Relaxed crystal structures

PdTe (P63/mmc), relaxed in LDA:
{"group": "P6_3/mmc", "cell": {"a": 4.129, "c": 5.564}, "sites": [["Pd", "2a", 0, 0, 0], ["Te", "2c", "1/3", "2/3", 0.25]]}

LaPd6Te2 (I4mm), relaxed in r2SCAN:
{"group": "I4mm", "cell": {"a": 4.165, "c": 21.148}, "sites": [["La", "2a", 0, 0, 0], ["Pd", "2a", 0, 0, 0.1993], ["Pd", "2a", 0, 0, 0.4979], ["Pd", "4b", 0, 0.5, 0.0998], ["Pd", "4b", 0, 0.5, 0.3982], ["Te", "2a", 0, 0, 0.3219], ["Te", "2a", 0, 0, 0.683]]}
